Relaxed structures from a DFT study of the ligand transfer F* + BBr3 → Br* + BFBr2, which hands Br to a top Si atom (originally bonded to 3 O and 1 F) on α-cristobalite SiO2(101) with 4.9 F per nm²

They can include metastable forms and reference structures, such as a clean host or a free molecule. Learned potentials proposed many of the starting structures, and made any amorphous part.

A slab (BBr3F8H8O56Si32), relaxed in r2SCAN+rVV10 with the first 40 atoms held:
108
Lattice="12.8567 0 0 -2.0524 12.6918 0 0 0 25" pbc="T T F"
H 7.08 2.814 6
H 3.353 5.987 6
H -0.375 9.16 6
H 8.755 12.333 6
H 1.73 0.184 6.474
H 10.859 3.357 6.474
H 7.132 6.53 6.474
H 3.405 9.703 6.474
O 5.86 1.102 7.332
O 2.133 4.275 7.332
O 11.262 7.448 7.332
O 7.535 10.621 7.332
Si 6.589 2.542 7.355
Si 2.862 5.715 7.355
Si -0.866 8.888 7.355
Si 8.264 12.061 7.355
Si 2.254 0.295 7.843
O 9.267 0.518 7.774
Si 11.383 3.467 7.843
O 5.539 3.691 7.774
Si 7.656 6.64 7.843
O 1.812 6.864 7.774
Si 3.929 9.813 7.843
O 10.941 10.037 7.774
O 0 2.816 7.898
O 9.129 5.989 7.898
O 5.402 9.162 7.898
O 1.675 12.335 7.898
Si 5.232 0.017 8.345
O 2.383 1.84 8.29
Si 1.505 3.19 8.345
O 11.512 5.013 8.29
Si 10.634 6.363 8.345
O 7.785 8.186 8.29
Si 6.907 9.536 8.345
O 4.058 11.358 8.29
O 7.806 2.577 8.414
O 4.078 5.75 8.414
O 0.351 8.923 8.414
O 9.481 12.096 8.414
Si 9.104 1.719 8.845
Si 5.377 4.892 8.846
Si 1.649 8.064 8.846
Si 10.778 11.237 8.845
O 10.407 2.674 8.866
O 6.681 5.847 8.865
O 2.952 9.02 8.865
O -0.775 12.193 8.865
O 5.26 0.645 9.834
O 1.532 3.818 9.834
O 10.666 6.994 9.833
O 6.939 10.168 9.832
O 8.9 1.125 10.329
O 5.183 4.298 10.332
O 1.447 7.472 10.332
O 10.575 10.643 10.33
Si 4.699 0.371 11.32
O 0.219 2.114 11.315
Si 0.972 3.544 11.321
O 9.364 5.285 11.311
Si 10.107 6.72 11.32
O 5.631 8.456 11.301
Si 6.375 9.89 11.318
O 1.901 11.629 11.313
O 3.652 1.527 11.729
O -0.067 4.709 11.73
O 9.063 7.879 11.727
O 5.334 11.051 11.727
Si 9.505 1.278 11.821
Si 5.783 4.457 11.826
Si 2.054 7.63 11.823
Si -1.678 10.799 11.822
O 10.973 0.614 11.896
O 7.255 3.8 11.912
O 3.524 6.972 11.898
O -0.209 10.136 11.898
O 9.656 2.833 12.232
O 5.923 6.012 12.235
O 2.195 9.183 12.239
O -1.53 12.354 12.233
Si 12.482 0.994 12.308
Si 8.769 4.171 12.309
Si 5.033 7.348 12.309
Si 1.3 10.516 12.309
O 5.909 0.406 12.387
O 2.182 3.574 12.386
O 11.317 6.757 12.387
O 7.583 9.923 12.387
O 8.515 0.512 12.832
Si 3.492 2.733 12.791
O 4.796 3.669 12.822
Si -0.233 5.911 12.794
O 1.066 6.86 12.835
Si 8.893 9.08 12.794
O 10.19 10.031 12.833
Si 5.166 12.253 12.794
F 12.525 1.56 13.774
F 8.839 4.741 13.774
F 5.095 7.945 13.761
F 1.34 11.086 13.773
F 3.3 2.142 14.231
F -0.432 5.322 14.232
F 8.692 8.484 14.228
F 4.963 11.662 14.229
Br 3.036 5.555 15.313
Br 6.257 5.049 15.771
B 4.455 4.664 16.225
Br 4.054 3.407 17.58

A slab (BBr3F8H8O56Si32), relaxed in r2SCAN+rVV10 with the first 40 atoms held:
108
Lattice="12.8567 0 0 -2.0524 12.6918 0 0 0 25" pbc="T T F"
H 7.08 2.814 6
H 3.353 5.987 6
H -0.375 9.16 6
H 8.755 12.333 6
H 1.73 0.184 6.474
H 10.859 3.357 6.474
H 7.132 6.53 6.474
H 3.405 9.703 6.474
O 5.86 1.102 7.332
O 2.133 4.275 7.332
O 11.262 7.448 7.332
O 7.535 10.621 7.332
Si 6.589 2.542 7.355
Si 2.862 5.715 7.355
Si -0.866 8.888 7.355
Si 8.264 12.061 7.355
Si 2.254 0.295 7.843
O 9.267 0.518 7.774
Si 11.383 3.467 7.843
O 5.539 3.691 7.774
Si 7.656 6.64 7.843
O 1.812 6.864 7.774
Si 3.929 9.813 7.843
O 10.941 10.037 7.774
O 0 2.816 7.898
O 9.129 5.989 7.898
O 5.402 9.162 7.898
O 1.675 12.335 7.898
Si 5.232 0.017 8.345
O 2.383 1.84 8.29
Si 1.505 3.19 8.345
O 11.512 5.013 8.29
Si 10.634 6.363 8.345
O 7.785 8.186 8.29
Si 6.907 9.536 8.345
O 4.058 11.358 8.29
O 7.806 2.577 8.414
O 4.078 5.75 8.414
O 0.351 8.923 8.414
O 9.481 12.096 8.414
Si 9.103 1.719 8.846
Si 5.377 4.892 8.845
Si 1.649 8.065 8.845
Si 10.778 11.237 8.845
O 10.408 2.672 8.865
O 6.68 5.848 8.865
O 2.953 9.02 8.865
O -0.774 12.192 8.866
O 5.257 0.644 9.834
O 1.534 3.815 9.835
O 10.666 6.996 9.831
O 6.941 10.166 9.833
O 8.898 1.132 10.334
O 5.183 4.293 10.328
O 1.446 7.471 10.331
O 10.574 10.643 10.329
Si 4.698 0.369 11.322
O 0.229 2.104 11.314
Si 0.972 3.539 11.322
O 9.365 5.27 11.289
Si 10.101 6.708 11.315
O 5.612 8.463 11.297
Si 6.372 9.889 11.316
O 1.897 11.628 11.316
O 3.657 1.529 11.736
O -0.072 4.699 11.73
O 9.052 7.862 11.727
O 5.334 11.054 11.719
Si 9.503 1.282 11.827
Si 5.784 4.459 11.821
Si 2.045 7.625 11.825
Si -1.683 10.793 11.823
O 10.972 0.618 11.896
O 7.253 3.803 11.912
O 3.514 6.962 11.905
O -0.212 10.134 11.898
O 5.926 6.019 12.215
O 2.191 9.179 12.239
O -1.54 12.346 12.243
Si 12.481 0.992 12.31
O 9.647 2.832 12.254
Si 8.766 4.176 12.312
Si 5.026 7.346 12.298
Si 1.297 10.513 12.31
O 5.91 0.402 12.386
O 2.179 3.573 12.392
O 11.307 6.744 12.386
O 7.577 9.909 12.388
O 8.519 0.501 12.835
Si 3.495 2.738 12.794
O 4.785 3.693 12.822
Si -0.24 5.902 12.795
O 1.055 6.853 12.832
Si 8.888 9.065 12.792
O 10.184 10.015 12.827
Si 5.166 12.248 12.792
F 12.524 1.564 13.773
F 8.847 4.789 13.756
F 5.086 7.92 13.762
F 1.338 11.083 13.774
F 3.309 2.159 14.239
F -0.441 5.311 14.231
F 8.687 8.475 14.229
F 4.966 11.644 14.223
Br 7.031 2.279 15.384
Br 5.911 5.351 15.764
B 5.845 3.511 16.225
Br 4.623 2.893 17.53

A slab (BrF7H8O56Si32), relaxed in r2SCAN+rVV10 with the first 40 atoms held:
104
Lattice="12.8567 0 0 -2.0524 12.6918 0 0 0 25" pbc="T T F"
H 7.08 2.814 6
H 3.353 5.987 6
H -0.375 9.16 6
H 8.755 12.333 6
H 1.73 0.184 6.474
H 10.859 3.357 6.474
H 7.132 6.53 6.474
H 3.405 9.703 6.474
O 5.86 1.102 7.332
O 2.133 4.275 7.332
O 11.262 7.448 7.332
O 7.535 10.621 7.332
Si 6.589 2.542 7.355
Si 2.862 5.715 7.355
Si -0.866 8.888 7.355
Si 8.264 12.061 7.355
Si 2.254 0.295 7.843
O 9.267 0.518 7.774
Si 11.383 3.467 7.843
O 5.539 3.691 7.774
Si 7.656 6.64 7.843
O 1.812 6.864 7.774
Si 3.929 9.813 7.843
O 10.941 10.037 7.774
O 0 2.816 7.898
O 9.129 5.989 7.898
O 5.402 9.162 7.898
O 1.675 12.335 7.898
Si 5.232 0.017 8.345
O 2.383 1.84 8.29
Si 1.505 3.19 8.345
O 11.512 5.013 8.29
Si 10.634 6.363 8.345
O 7.785 8.186 8.29
Si 6.907 9.536 8.345
O 4.058 11.358 8.29
O 7.806 2.577 8.414
O 4.078 5.75 8.414
O 0.351 8.923 8.414
O 9.481 12.096 8.414
Si 9.104 1.719 8.845
Si 5.376 4.891 8.846
Si 1.649 8.064 8.845
Si 10.779 11.238 8.846
O 10.408 2.674 8.866
O 6.68 5.846 8.865
O 2.952 9.02 8.865
O -0.774 12.193 8.865
O 5.265 0.643 9.833
O 1.533 3.82 9.832
O 10.666 6.993 9.833
O 6.937 10.168 9.832
O 8.9 1.127 10.331
O 5.176 4.299 10.332
O 1.448 7.469 10.33
O 10.579 10.648 10.333
Si 4.711 0.388 11.325
O 0.253 2.117 11.339
Si 0.991 3.554 11.327
O 9.367 5.286 11.317
Si 10.111 6.72 11.323
O 5.635 8.463 11.316
Si 6.381 9.896 11.322
O 1.904 11.652 11.342
O 3.68 1.567 11.711
O -0.055 4.711 11.735
O 9.068 7.88 11.73
O 5.339 11.056 11.733
Si 9.516 1.282 11.818
Si 5.786 4.457 11.822
Si 2.059 7.631 11.819
Si -1.67 10.801 11.824
O 10.988 0.625 11.877
O 7.256 3.794 11.889
O 3.527 6.967 11.892
O -0.199 10.141 11.894
O 9.658 2.836 12.234
O 5.934 6.013 12.23
O 2.207 9.188 12.222
O -1.525 12.354 12.245
Si 12.491 0.997 12.316
Si 8.764 4.169 12.307
Si 5.036 7.344 12.306
Si 1.308 10.517 12.316
O 5.929 0.425 12.382
O 2.214 3.609 12.379
O 11.323 6.758 12.386
O 7.594 9.931 12.385
O 8.536 0.507 12.834
Si 3.504 2.741 12.816
O 4.805 3.694 12.845
Si -0.224 5.916 12.797
O 1.072 6.868 12.836
Si 8.901 9.083 12.795
O 10.201 10.029 12.834
Si 5.177 12.263 12.795
F 12.503 1.554 13.786
F 8.803 4.734 13.774
F 5.076 7.909 13.773
F 1.344 11.053 13.793
F -0.426 5.327 14.235
F 8.694 8.493 14.23
F 4.964 11.676 14.231
Br 3.2 1.887 14.792
